Relaxed surfaces of HfSnSc (P63/mmc)

Miller indices refer to the conventional cell with roughly a = 5.0 Å, c = 6.0 Å. A slab's termination, or an adsorbate's site, needn't be the most stable one. Unless it was free, the lattice is the bulk crystal's, which may come from another functional.

A (10-10) slab (6 Hf, 6 Sc and 6 Sn atoms, net moment 1.8 μB), relaxed in r2SCAN:
18
Lattice="5.0042 0 0 0 5.9848 0 0 0 26.5568" pbc="T T F"
Sc 0 1.496 7.375
Sn 0 4.489 7.519
Hf 2.502 0.051 8.942
Hf 2.502 2.942 8.942
Sn 0 1.496 10.325
Sc 0 4.489 10.426
Sc 2.502 1.496 11.811
Sn 2.502 4.489 11.858
Hf 0 0 13.278
Hf 0 2.992 13.278
Sn 2.502 1.496 14.699
Sc 2.502 4.489 14.746
Sc 0 1.496 16.13
Sn 0 4.489 16.232
Hf 2.502 3.043 17.614
Hf 2.502 5.934 17.614
Sn 0 1.496 19.037
Sc 0 4.489 19.181

A (21-30) slab (14 Hf, 14 Sc and 14 Sn atoms, net moment 6 μB), relaxed in r2SCAN:
42
Lattice="5.9848 0 0 0 13.2399 0 0 0 25.9201" pbc="T T F"
Sc 1.496 12.399 7.459
Sn 4.489 12.324 7.585
Hf 2.993 9.608 8.252
Hf 5.984 9.608 8.252
Sc 4.489 6.521 8.428
Sn 1.496 6.865 8.398
Sc 1.496 3.914 8.838
Sn 4.489 3.612 9.039
Hf 0.028 0.942 9.694
Hf 2.964 0.942 9.694
Sn 1.496 11.437 10.28
Sc 4.489 11.369 10.382
Sn 4.489 8.453 10.739
Sc 1.496 8.555 10.834
Hf 0.038 5.66 11.158
Hf 2.955 5.66 11.158
Sn 1.496 2.911 11.673
Sc 4.489 2.935 11.94
Sn 4.489 0.117 12.449
Sc 1.496 0.103 12.471
Hf 0 10.403 12.96
Hf 2.992 10.403 12.96
Sc 4.489 7.463 13.449
Sn 1.496 7.449 13.471
Sc 1.496 4.63 13.98
Sn 4.489 4.655 14.248
Hf 3.03 1.905 14.763
Hf 5.947 1.905 14.763
Sc 4.489 12.25 15.086
Sn 1.496 12.352 15.181
Sc 1.496 9.437 15.538
Sn 4.489 9.369 15.64
Hf 3.021 6.623 16.227
Hf 5.956 6.623 16.227
Sn 1.496 3.954 16.881
Sc 4.489 3.652 17.082
Sn 4.489 0.701 17.522
Sc 1.496 1.045 17.492
Hf 0.001 11.197 17.668
Hf 2.991 11.197 17.668
Sn 1.496 8.482 18.335
Sc 4.489 8.407 18.461

A (10-12) slab (10 Hf, 10 Sc and 10 Sn atoms, net moment 4.8 μB), relaxed in r2SCAN:
30
Lattice="5.0042 0 0 0 10.533 0 0 0 25.6705" pbc="T T F"
Sc 2.502 1.56 7.447
Sn 0 6.614 7.465
Hf 2.502 8.666 8.019
Sn 0 0.143 8.129
Hf 0 3.451 8.084
Sc 2.502 5.468 8.256
Sc 0 8.364 9.943
Sn 2.502 3.095 9.97
Hf 2.502 10.418 10.285
Hf 0 5.078 10.418
Sc 0 1.876 10.769
Sn 2.502 7.129 10.773
Sn 0 10.045 12.398
Sc 2.502 4.759 12.461
Hf 2.502 1.534 12.835
Hf 0 6.801 12.835
Sc 2.502 8.843 13.21
Sn 0 3.557 13.272
Sc 0 1.193 14.901
Sn 2.502 6.473 14.898
Hf 0 8.524 15.253
Hf 2.502 3.184 15.385
Sc 0 5.238 15.727
Sn 2.502 10.507 15.7
Sc 2.502 8.134 17.415
Sn 0 2.926 17.541
Hf 0 10.151 17.586
Hf 2.502 4.936 17.652
Sc 2.502 1.509 18.223
Sn 0 6.988 18.205
